Relaxed surfaces of AuZnCu4 (C2/m)

Miller indices refer to the conventional cell with roughly a = 8.3 Å, b = 3.7 Å, c = 5.3 Å, beta = 108.4°. A slab's termination, or an adsorbate's site, needn't be the most stable one. Unless it was free, the lattice is the bulk crystal's, which may come from another functional.

A (11-2) slab (4 Au, 16 Cu and 4 Zn atoms), relaxed in r2SCAN:
24
Lattice="4.5614 0 0 0.0389 7.8658 0 0 0 20.7459" pbc="T T F"
Au 3.082 2.575 7.093
Zn 0.82 6.538 7.084
Cu 0.806 1.218 7.23
Cu 0.793 3.878 7.188
Cu 3.17 5.231 7.215
Cu 3.112 7.779 7.235
Zn 3.844 1.273 9.304
Cu 1.546 2.53 9.33
Cu 3.87 3.848 9.343
Au 1.577 5.201 9.302
Cu 3.857 6.529 9.29
Cu 1.637 7.86 9.292
Cu 2.328 1.278 11.403
Cu 0.092 2.596 11.415
Zn 2.355 3.853 11.442
Au 0.099 7.79 11.444
Cu 0.039 5.132 11.454
Cu 2.381 6.463 11.456
Cu 0.832 3.907 13.516
Cu 3.126 5.213 13.511
Cu 3.068 7.761 13.531
Cu 0.844 1.248 13.558
Au 3.117 2.551 13.653
Zn 0.856 6.454 13.662

A (11-2) slab with H added as an adsorbate (8 Au, 32 Cu, 1 H and 8 Zn atoms), relaxed in r2SCAN with the first 24 atoms held:
49
Lattice="-4.5225 7.8658 0 -4.6003 -7.8658 0 0 0 20.7459" pbc="T T F"
Au -6.08 -5.291 5.843
Zn -8.341 -1.328 5.834
Zn -3.78 -1.328 5.834
Au -6.041 2.575 5.843
Cu -3.807 -3.988 5.938
Cu -3.768 3.878 5.938
Cu -5.992 -2.635 5.965
Cu -6.05 -0.087 5.985
Cu -1.489 -0.087 5.985
Cu -8.317 1.218 5.98
Cu -3.756 1.218 5.98
Cu -5.953 5.231 5.965
Cu -5.305 -1.337 8.04
Cu -7.525 -0.006 8.042
Cu -2.963 -0.006 8.042
Cu -5.266 6.529 8.04
Zn -5.318 -6.593 8.054
Cu -5.291 -4.018 8.093
Au -7.584 -2.664 8.052
Au -3.023 -2.664 8.052
Zn -5.279 1.273 8.054
Cu -7.577 2.53 8.08
Cu -3.016 2.53 8.08
Cu -5.252 3.848 8.093
Cu -6.795 1.295 10.148
Cu -4.504 -5.26 10.161
Zn -6.802 -4.017 10.186
Cu -4.573 -2.726 10.2
Cu -6.803 -1.398 10.222
Cu -2.226 -1.39 10.203
Au -9.064 -0.073 10.206
Au -4.511 -0.071 10.19
Cu -2.23 1.262 10.182
Cu -4.471 2.6 10.158
Zn -6.761 3.889 10.227
Cu -4.524 5.141 10.208
Cu -3.709 3.89 12.241
Cu -3.78 -3.94 12.263
Cu -6.053 -2.652 12.261
Cu -6.102 -0.087 12.28
Cu -1.535 -0.105 12.349
Cu -3.72 1.246 12.303
Cu -8.253 1.292 12.282
Cu -5.996 5.242 12.314
Au -6.033 -5.318 12.399
Zn -8.276 -1.398 12.442
Zn -3.797 -1.403 12.386
Au -5.989 2.572 12.398
H -0.869 -1.362 13.285

A (11-2) slab with H added as an adsorbate (8 Au, 32 Cu, 1 H and 8 Zn atoms), relaxed in r2SCAN with the first 24 atoms held:
49
Lattice="-4.5225 7.8658 0 -4.6003 -7.8658 0 0 0 20.7459" pbc="T T F"
Au -6.08 -5.291 5.843
Zn -8.341 -1.328 5.834
Zn -3.78 -1.328 5.834
Au -6.041 2.575 5.843
Cu -3.807 -3.988 5.938
Cu -3.768 3.878 5.938
Cu -5.992 -2.635 5.965
Cu -6.05 -0.087 5.985
Cu -1.489 -0.087 5.985
Cu -8.317 1.218 5.98
Cu -3.756 1.218 5.98
Cu -5.953 5.231 5.965
Cu -5.305 -1.337 8.04
Cu -7.525 -0.006 8.042
Cu -2.963 -0.006 8.042
Cu -5.266 6.529 8.04
Zn -5.318 -6.593 8.054
Cu -5.291 -4.018 8.093
Au -7.584 -2.664 8.052
Au -3.023 -2.664 8.052
Zn -5.279 1.273 8.054
Cu -7.577 2.53 8.08
Cu -3.016 2.53 8.08
Cu -5.252 3.848 8.093
Cu -2.232 1.286 10.148
Cu -4.489 -5.246 10.205
Zn -6.81 -4.012 10.189
Cu -4.563 -2.729 10.214
Cu -6.788 -1.395 10.195
Cu -2.218 -1.399 10.214
Au -9.058 -0.064 10.186
Au -4.49 -0.087 10.206
Cu -6.788 1.281 10.151
Cu -4.469 2.596 10.167
Zn -6.773 3.863 10.203
Cu -4.548 5.14 10.24
Cu -6.075 -2.646 12.243
Cu -3.756 -3.94 12.331
Cu -6.099 -0.127 12.283
Cu -1.515 -0.071 12.261
Cu -8.276 1.24 12.305
Cu -3.691 1.238 12.31
Cu -3.731 3.901 12.26
Cu -6.006 5.21 12.322
Au -6.03 -5.296 12.401
Zn -3.775 -1.363 12.447
Au -5.983 2.509 12.384
Zn -3.728 6.461 12.407
H -2.891 -2.817 13.274

A (11-2) slab with H added as an adsorbate (8 Au, 32 Cu, 1 H and 8 Zn atoms), relaxed in r2SCAN with the first 24 atoms held:
49
Lattice="-4.5225 7.8658 0 -4.6003 -7.8658 0 0 0 20.7459" pbc="T T F"
Au -6.08 -5.291 5.843
Zn -8.341 -1.328 5.834
Zn -3.78 -1.328 5.834
Au -6.041 2.575 5.843
Cu -3.807 -3.988 5.938
Cu -3.768 3.878 5.938
Cu -5.992 -2.635 5.965
Cu -6.05 -0.087 5.985
Cu -1.489 -0.087 5.985
Cu -8.317 1.218 5.98
Cu -3.756 1.218 5.98
Cu -5.953 5.231 5.965
Cu -5.305 -1.337 8.04
Cu -7.525 -0.006 8.042
Cu -2.963 -0.006 8.042
Cu -5.266 6.529 8.04
Zn -5.318 -6.593 8.054
Cu -5.291 -4.018 8.093
Au -7.584 -2.664 8.052
Au -3.023 -2.664 8.052
Zn -5.279 1.273 8.054
Cu -7.577 2.53 8.08
Cu -3.016 2.53 8.08
Cu -5.252 3.848 8.093
Cu -6.797 1.292 10.145
Cu -2.242 1.281 10.143
Cu -4.509 -5.254 10.189
Zn -6.802 -3.995 10.216
Cu -4.577 -2.728 10.166
Cu -6.783 -1.418 10.24
Cu -2.237 -1.407 10.228
Au -9.063 -0.075 10.19
Au -4.51 -0.092 10.214
Cu -4.473 2.599 10.168
Zn -6.795 3.872 10.222
Cu -4.535 5.136 10.183
Cu -3.797 -3.926 12.318
Cu -6.007 -2.625 12.313
Cu -6.124 -0.053 12.265
Cu -1.522 -0.104 12.285
Cu -8.289 1.268 12.297
Cu -3.743 1.25 12.31
Cu -3.73 3.922 12.252
Cu -5.948 5.237 12.252
Zn -8.294 -1.39 12.418
Au -1.472 2.524 12.385
Au -6.016 2.582 12.396
Zn -3.701 -1.354 12.452
H -4.588 -2.732 13.283

A (11-2) slab with S added as an adsorbate (8 Au, 32 Cu, 1 S and 8 Zn atoms), relaxed in r2SCAN with the first 24 atoms held:
49
Lattice="-4.5225 7.8658 0 -4.6003 -7.8658 0 0 0 20.7459" pbc="T T F"
Au -6.08 -5.291 5.843
Zn -8.341 -1.328 5.834
Zn -3.78 -1.328 5.834
Au -6.041 2.575 5.843
Cu -3.807 -3.988 5.938
Cu -3.768 3.878 5.938
Cu -5.992 -2.635 5.965
Cu -6.05 -0.087 5.985
Cu -1.489 -0.087 5.985
Cu -8.317 1.218 5.98
Cu -3.756 1.218 5.98
Cu -5.953 5.231 5.965
Cu -5.305 -1.337 8.04
Cu -7.525 -0.006 8.042
Cu -2.963 -0.006 8.042
Cu -5.266 6.529 8.04
Zn -5.318 -6.593 8.054
Cu -5.291 -4.018 8.093
Au -7.584 -2.664 8.052
Au -3.023 -2.664 8.052
Zn -5.279 1.273 8.054
Cu -7.577 2.53 8.08
Cu -3.016 2.53 8.08
Cu -5.252 3.848 8.093
Cu -6.786 1.287 10.131
Cu -4.495 -5.259 10.156
Zn -6.8 -4.018 10.166
Cu -4.543 -2.721 10.239
Cu -6.779 -1.382 10.172
Cu -2.209 -1.401 10.236
Au -9.066 -0.07 10.212
Au -4.48 -0.09 10.229
Cu -2.222 1.271 10.17
Cu -4.465 2.588 10.154
Zn -6.751 3.879 10.219
Cu -4.526 5.136 10.224
Cu -6.095 -2.665 12.242
Cu -3.709 3.892 12.244
Cu -3.763 -3.993 12.254
Cu -6.135 -0.091 12.268
Cu -8.264 1.269 12.298
Cu -3.698 1.303 12.287
Cu -5.914 5.177 12.34
Au -6.021 -5.284 12.397
Zn -8.262 -1.409 12.387
Cu -1.445 -0.044 12.366
Au -5.988 2.531 12.398
Zn -3.972 -1.415 12.518
S -2.234 -1.389 13.95

A (11-2) slab with S added as an adsorbate (8 Au, 32 Cu, 1 S and 8 Zn atoms), relaxed in r2SCAN with the first 24 atoms held:
49
Lattice="-4.5225 7.8658 0 -4.6003 -7.8658 0 0 0 20.7459" pbc="T T F"
Au -6.08 -5.291 5.843
Zn -8.341 -1.328 5.834
Zn -3.78 -1.328 5.834
Au -6.041 2.575 5.843
Cu -3.807 -3.988 5.938
Cu -3.768 3.878 5.938
Cu -5.992 -2.635 5.965
Cu -6.05 -0.087 5.985
Cu -1.489 -0.087 5.985
Cu -8.317 1.218 5.98
Cu -3.756 1.218 5.98
Cu -5.953 5.231 5.965
Cu -5.305 -1.337 8.04
Cu -7.525 -0.006 8.042
Cu -2.963 -0.006 8.042
Cu -5.266 6.529 8.04
Zn -5.318 -6.593 8.054
Cu -5.291 -4.018 8.093
Au -7.584 -2.664 8.052
Au -3.023 -2.664 8.052
Zn -5.279 1.273 8.054
Cu -7.577 2.53 8.08
Cu -3.016 2.53 8.08
Cu -5.252 3.848 8.093
Cu -2.231 1.287 10.144
Cu -4.479 2.595 10.149
Cu -4.5 -5.274 10.193
Zn -6.815 -4.003 10.184
Cu -4.572 -2.717 10.192
Cu -6.794 -1.388 10.23
Cu -2.212 -1.39 10.183
Au -9.053 -0.062 10.239
Au -4.52 -0.073 10.21
Cu -6.8 1.281 10.164
Zn -6.78 3.855 10.181
Cu -4.509 5.164 10.23
Cu -6.02 -2.673 12.234
Cu -3.733 3.88 12.245
Cu -6.06 5.214 12.247
Cu -3.782 -3.93 12.258
Cu -1.604 -0.092 12.255
Cu -3.711 1.274 12.299
Au -6.066 -5.298 12.397
Zn -3.734 -1.414 12.414
Cu -5.937 -0.095 12.371
Cu -8.311 1.348 12.397
Au -5.986 2.601 12.376
Zn -3.83 6.331 12.477
S -7.507 -0.074 13.928

A (11-2) slab with S added as an adsorbate (8 Au, 32 Cu, 1 S and 8 Zn atoms), relaxed in r2SCAN with the first 24 atoms held:
49
Lattice="-4.5225 7.8658 0 -4.6003 -7.8658 0 0 0 20.7459" pbc="T T F"
Au -6.08 -5.291 5.843
Zn -8.341 -1.328 5.834
Zn -3.78 -1.328 5.834
Au -6.041 2.575 5.843
Cu -3.807 -3.988 5.938
Cu -3.768 3.878 5.938
Cu -5.992 -2.635 5.965
Cu -6.05 -0.087 5.985
Cu -1.489 -0.087 5.985
Cu -8.317 1.218 5.98
Cu -3.756 1.218 5.98
Cu -5.953 5.231 5.965
Cu -5.305 -1.337 8.04
Cu -7.525 -0.006 8.042
Cu -2.963 -0.006 8.042
Cu -5.266 6.529 8.04
Zn -5.318 -6.593 8.054
Cu -5.291 -4.018 8.093
Au -7.584 -2.664 8.052
Au -3.023 -2.664 8.052
Zn -5.279 1.273 8.054
Cu -7.577 2.53 8.08
Cu -3.016 2.53 8.08
Cu -5.252 3.848 8.093
Cu -4.514 -5.266 10.141
Zn -6.805 -3.999 10.186
Cu -4.555 -2.709 10.235
Cu -6.796 -1.38 10.221
Cu -2.251 -1.402 10.25
Au -4.515 -0.066 10.249
Cu -6.807 1.262 10.168
Cu -2.258 1.281 10.182
Cu -4.458 2.595 10.185
Zn -6.765 3.837 10.173
Cu -4.536 5.134 10.173
Au -4.486 7.792 10.173
Cu -3.775 -3.984 12.244
Cu -6.076 -2.665 12.242
Cu -1.476 -0.09 12.29
Cu -8.32 1.258 12.289
Cu -3.735 3.932 12.254
Cu -5.966 5.204 12.255
Au -6.041 -5.29 12.388
Cu -6.201 -0.107 12.364
Cu -3.698 1.309 12.413
Au -6.038 2.587 12.383
Zn -3.754 6.453 12.406
Zn -3.648 -1.513 12.503
S -4.62 -0.048 13.939

A (310) slab (4 Au, 16 Cu and 4 Zn atoms), relaxed in r2SCAN:
24
Lattice="5.2894 0 0 1.3314 6.7976 0 0 0 20.7427" pbc="T T F"
Au 1.324 0.805 7.101
Zn 3.962 0.796 7.1
Cu 2.71 3.075 7.207
Cu 5.231 3.083 7.198
Cu 1.301 5.325 7.207
Cu 3.985 5.283 7.246
Cu 2.675 1.5 9.336
Cu 5.243 1.53 9.293
Au 1.328 3.799 9.325
Zn 3.97 3.806 9.328
Cu 2.698 6.077 9.288
Cu 5.266 6.102 9.258
Au 0.004 0.001 11.418
Cu 1.377 2.27 11.45
Cu 3.946 2.3 11.407
Zn 3.982 6.791 11.414
Cu 2.686 4.495 11.485
Cu 5.254 4.52 11.455
Cu 1.39 0.716 13.545
Cu 3.911 0.724 13.536
Cu 1.361 5.272 13.536
Cu 3.967 5.314 13.497
Zn 2.659 3.003 13.642
Au 5.297 2.994 13.642

A (310) slab with H added as an adsorbate (8 Au, 32 Cu, 1 H and 8 Zn atoms), relaxed in r2SCAN with the first 24 atoms held:
49
Lattice="-3.958 6.7976 0 -6.6208 -6.7976 0 0 0 20.7427" pbc="T T F"
Cu -6.679 -3.714 5.948
Au -9.255 0.805 5.851
Zn -6.617 0.796 5.85
Au -3.966 0.805 5.851
Zn -1.328 0.796 5.85
Cu -5.347 3.083 5.948
Cu -3.911 -3.722 5.957
Cu -7.925 -1.515 5.996
Cu -5.319 -1.473 5.957
Cu -2.636 -1.515 5.996
Cu -2.579 3.075 5.957
Cu -3.988 5.325 5.957
Cu -6.667 -5.268 8.043
Cu -9.212 -0.72 8.038
Cu -6.644 -0.695 8.008
Cu -3.923 -0.72 8.038
Cu -1.355 -0.695 8.008
Cu -5.335 1.53 8.043
Zn -7.94 -2.992 8.078
Au -5.293 -2.999 8.075
Cu -7.904 1.5 8.086
Cu -2.615 1.5 8.086
Zn -6.608 3.806 8.078
Au -3.962 3.799 8.075
Zn -2.632 -0.016 10.126
Cu -6.623 2.29 10.144
Cu -5.235 -4.536 10.189
Cu -9.212 -2.298 10.213
Cu -6.652 -2.284 10.189
Cu -3.923 -2.307 10.246
Zn -7.92 -0.01 10.154
Au -5.263 -0.002 10.181
Au -0.005 0 10.181
Cu -3.898 2.259 10.204
Cu -1.346 2.285 10.165
Cu -5.326 4.522 10.206
Cu -7.927 -1.488 12.234
Cu -5.297 -1.557 12.264
Cu -2.65 -1.5 12.27
Cu -9.174 0.708 12.295
Cu -6.66 0.718 12.287
Cu -3.901 0.709 12.341
Cu -1.368 0.707 12.33
Cu -3.892 5.252 12.272
Au -6.609 -3.831 12.385
Zn -3.952 -3.805 12.39
Au -5.273 2.981 12.387
Zn -2.62 3.029 12.363
H -2.632 -0.062 13.216

A (310) slab with H added as an adsorbate (8 Au, 32 Cu, 1 H and 8 Zn atoms), relaxed in r2SCAN with the first 24 atoms held:
49
Lattice="-3.958 6.7976 0 -6.6208 -6.7976 0 0 0 20.7427" pbc="T T F"
Cu -6.679 -3.714 5.948
Au -9.255 0.805 5.851
Zn -6.617 0.796 5.85
Au -3.966 0.805 5.851
Zn -1.328 0.796 5.85
Cu -5.347 3.083 5.948
Cu -3.911 -3.722 5.957
Cu -7.925 -1.515 5.996
Cu -5.319 -1.473 5.957
Cu -2.636 -1.515 5.996
Cu -2.579 3.075 5.957
Cu -3.988 5.325 5.957
Cu -6.667 -5.268 8.043
Cu -9.212 -0.72 8.038
Cu -6.644 -0.695 8.008
Cu -3.923 -0.72 8.038
Cu -1.355 -0.695 8.008
Cu -5.335 1.53 8.043
Zn -7.94 -2.992 8.078
Au -5.293 -2.999 8.075
Cu -7.904 1.5 8.086
Cu -2.615 1.5 8.086
Zn -6.608 3.806 8.078
Au -3.962 3.799 8.075
Cu -7.945 -4.498 10.148
Cu -6.62 2.296 10.145
Cu -5.235 -4.53 10.196
Cu -9.208 -2.307 10.221
Cu -6.624 -2.274 10.225
Cu -3.927 -2.311 10.22
Au -10.562 -0.003 10.161
Zn -7.918 -0.011 10.158
Au -5.276 0 10.165
Zn -2.63 -0.013 10.157
Cu -3.89 2.25 10.212
Cu -5.332 4.53 10.216
Cu -7.929 -1.488 12.239
Cu -5.231 -1.512 12.343
Cu -2.636 -1.497 12.28
Cu -9.189 0.706 12.303
Cu -6.675 0.725 12.282
Cu -3.884 0.719 12.347
Cu -1.332 0.744 12.271
Cu -3.913 5.267 12.271
Au -6.591 -3.792 12.396
Zn -3.947 -3.828 12.378
Au -5.27 2.984 12.384
Zn -2.617 3.002 12.383
H -3.883 -0.771 13.201

A (310) slab with H added as an adsorbate (8 Au, 32 Cu, 1 H and 8 Zn atoms), relaxed in r2SCAN with the first 24 atoms held:
49
Lattice="-3.958 6.7976 0 -6.6208 -6.7976 0 0 0 20.7427" pbc="T T F"
Cu -6.679 -3.714 5.948
Au -9.255 0.805 5.851
Zn -6.617 0.796 5.85
Au -3.966 0.805 5.851
Zn -1.328 0.796 5.85
Cu -5.347 3.083 5.948
Cu -3.911 -3.722 5.957
Cu -7.925 -1.515 5.996
Cu -5.319 -1.473 5.957
Cu -2.636 -1.515 5.996
Cu -2.579 3.075 5.957
Cu -3.988 5.325 5.957
Cu -6.667 -5.268 8.043
Cu -9.212 -0.72 8.038
Cu -6.644 -0.695 8.008
Cu -3.923 -0.72 8.038
Cu -1.355 -0.695 8.008
Cu -5.335 1.53 8.043
Zn -7.94 -2.992 8.078
Au -5.293 -2.999 8.075
Cu -7.904 1.5 8.086
Cu -2.615 1.5 8.086
Zn -6.608 3.806 8.078
Au -3.962 3.799 8.075
Au -10.569 -0.004 10.133
Cu -6.621 2.3 10.143
Cu -5.239 -4.542 10.208
Cu -6.66 -2.279 10.187
Cu -3.924 -2.309 10.226
Zn -7.939 -0.006 10.18
Au -5.283 -0.002 10.163
Zn -2.62 -0.001 10.189
Cu -3.916 2.264 10.186
Cu -1.339 2.281 10.167
Cu -5.305 4.525 10.217
Cu -2.617 4.49 10.255
Cu -7.911 -1.489 12.236
Cu -2.669 -1.509 12.242
Cu -5.246 -1.515 12.276
Cu -6.675 0.731 12.279
Cu -3.874 0.715 12.29
Au -6.599 -3.775 12.377
Zn -3.956 -3.819 12.39
Cu -9.223 0.69 12.375
Cu -1.329 0.692 12.375
Au -5.269 2.988 12.383
Zn -2.615 2.978 12.375
Cu -3.911 5.282 12.351
H -3.947 6.751 13.229

A (310) slab with S added as an adsorbate (8 Au, 32 Cu, 1 S and 8 Zn atoms), relaxed in r2SCAN with the first 24 atoms held:
49
Lattice="-3.958 6.7976 0 -6.6208 -6.7976 0 0 0 20.7427" pbc="T T F"
Cu -6.679 -3.714 5.948
Au -9.255 0.805 5.851
Zn -6.617 0.796 5.85
Au -3.966 0.805 5.851
Zn -1.328 0.796 5.85
Cu -5.347 3.083 5.948
Cu -3.911 -3.722 5.957
Cu -7.925 -1.515 5.996
Cu -5.319 -1.473 5.957
Cu -2.636 -1.515 5.996
Cu -2.579 3.075 5.957
Cu -3.988 5.325 5.957
Cu -6.667 -5.268 8.043
Cu -9.212 -0.72 8.038
Cu -6.644 -0.695 8.008
Cu -3.923 -0.72 8.038
Cu -1.355 -0.695 8.008
Cu -5.335 1.53 8.043
Zn -7.94 -2.992 8.078
Au -5.293 -2.999 8.075
Cu -7.904 1.5 8.086
Cu -2.615 1.5 8.086
Zn -6.608 3.806 8.078
Au -3.962 3.799 8.075
Zn -7.919 -0.023 10.149
Cu -6.623 2.283 10.139
Cu -5.235 -4.55 10.178
Cu -9.216 -2.309 10.218
Cu -6.647 -2.276 10.188
Cu -3.92 -2.321 10.247
Au -5.258 0.001 10.181
Zn -2.63 -0.024 10.185
Cu -3.892 2.251 10.199
Cu -1.332 2.277 10.16
Cu -5.332 4.514 10.206
Au -3.96 6.786 10.177
Cu -7.931 -1.501 12.239
Cu -5.301 -1.558 12.268
Cu -2.664 -1.587 12.3
Cu -9.17 0.692 12.286
Cu -6.673 0.695 12.29
Zn -2.61 3.016 12.346
Cu -3.885 5.223 12.28
Au -6.586 -3.811 12.366
Zn -3.954 -3.848 12.389
Cu -3.978 0.683 12.398
Cu -1.27 0.714 12.366
Au -5.273 2.947 12.368
S -2.59 -0.101 13.931

A (310) slab with S added as an adsorbate (8 Au, 32 Cu, 1 S and 8 Zn atoms), relaxed in r2SCAN with the first 24 atoms held:
49
Lattice="-3.958 6.7976 0 -6.6208 -6.7976 0 0 0 20.7427" pbc="T T F"
Cu -6.679 -3.714 5.948
Au -9.255 0.805 5.851
Zn -6.617 0.796 5.85
Au -3.966 0.805 5.851
Zn -1.328 0.796 5.85
Cu -5.347 3.083 5.948
Cu -3.911 -3.722 5.957
Cu -7.925 -1.515 5.996
Cu -5.319 -1.473 5.957
Cu -2.636 -1.515 5.996
Cu -2.579 3.075 5.957
Cu -3.988 5.325 5.957
Cu -6.667 -5.268 8.043
Cu -9.212 -0.72 8.038
Cu -6.644 -0.695 8.008
Cu -3.923 -0.72 8.038
Cu -1.355 -0.695 8.008
Cu -5.335 1.53 8.043
Zn -7.94 -2.992 8.078
Au -5.293 -2.999 8.075
Cu -7.904 1.5 8.086
Cu -2.615 1.5 8.086
Zn -6.608 3.806 8.078
Au -3.962 3.799 8.075
Cu -7.953 -4.495 10.146
Cu -5.236 -4.535 10.199
Cu -6.651 -2.28 10.206
Zn -7.921 -0.021 10.163
Au -5.295 -0.016 10.186
Zn -2.641 -0.008 10.153
Cu -6.637 2.272 10.171
Cu -3.921 2.254 10.181
Cu -5.339 4.51 10.172
Au -3.949 6.781 10.152
Cu -9.207 -2.306 10.252
Cu -3.96 -2.29 10.257
Cu -2.614 -1.469 12.229
Cu -8.03 -1.545 12.296
Cu -9.223 0.721 12.286
Cu -3.856 0.735 12.281
Cu -1.356 0.718 12.289
Cu -6.677 0.829 12.327
Cu -3.965 5.277 12.267
Au -6.599 -3.839 12.384
Zn -3.935 -3.753 12.352
Cu -5.155 -1.534 12.405
Au -5.248 3.015 12.383
Zn -2.625 2.976 12.379
S -6.663 -0.76 13.847

A (310) slab with S added as an adsorbate (8 Au, 32 Cu, 1 S and 8 Zn atoms), relaxed in r2SCAN with the first 24 atoms held:
49
Lattice="-3.958 6.7976 0 -6.6208 -6.7976 0 0 0 20.7427" pbc="T T F"
Cu -6.679 -3.714 5.948
Au -9.255 0.805 5.851
Zn -6.617 0.796 5.85
Au -3.966 0.805 5.851
Zn -1.328 0.796 5.85
Cu -5.347 3.083 5.948
Cu -3.911 -3.722 5.957
Cu -7.925 -1.515 5.996
Cu -5.319 -1.473 5.957
Cu -2.636 -1.515 5.996
Cu -2.579 3.075 5.957
Cu -3.988 5.325 5.957
Cu -6.667 -5.268 8.043
Cu -9.212 -0.72 8.038
Cu -6.644 -0.695 8.008
Cu -3.923 -0.72 8.038
Cu -1.355 -0.695 8.008
Cu -5.335 1.53 8.043
Zn -7.94 -2.992 8.078
Au -5.293 -2.999 8.075
Cu -7.904 1.5 8.086
Cu -2.615 1.5 8.086
Zn -6.608 3.806 8.078
Au -3.962 3.799 8.075
Au -5.286 -0.017 10.147
Cu -6.611 2.301 10.13
Cu -5.224 -4.538 10.204
Cu -6.664 -2.298 10.194
Cu -3.902 -2.296 10.218
Au -10.567 0 10.196
Zn -7.936 -0.008 10.173
Zn -2.618 0.003 10.182
Cu -3.924 2.258 10.176
Cu -1.345 2.275 10.154
Cu -5.293 4.516 10.215
Cu -2.621 4.486 10.234
Cu -7.892 -1.496 12.223
Cu -2.669 -1.514 12.238
Cu -5.242 -1.522 12.274
Cu -6.626 0.718 12.275
Cu -3.926 0.698 12.285
Zn -2.632 2.969 12.343
Au -6.596 -3.767 12.381
Zn -3.941 -3.79 12.379
Cu -9.124 0.743 12.384
Cu -1.424 0.741 12.394
Au -5.283 2.961 12.377
Cu -3.883 5.193 12.352
S -3.951 6.76 13.896
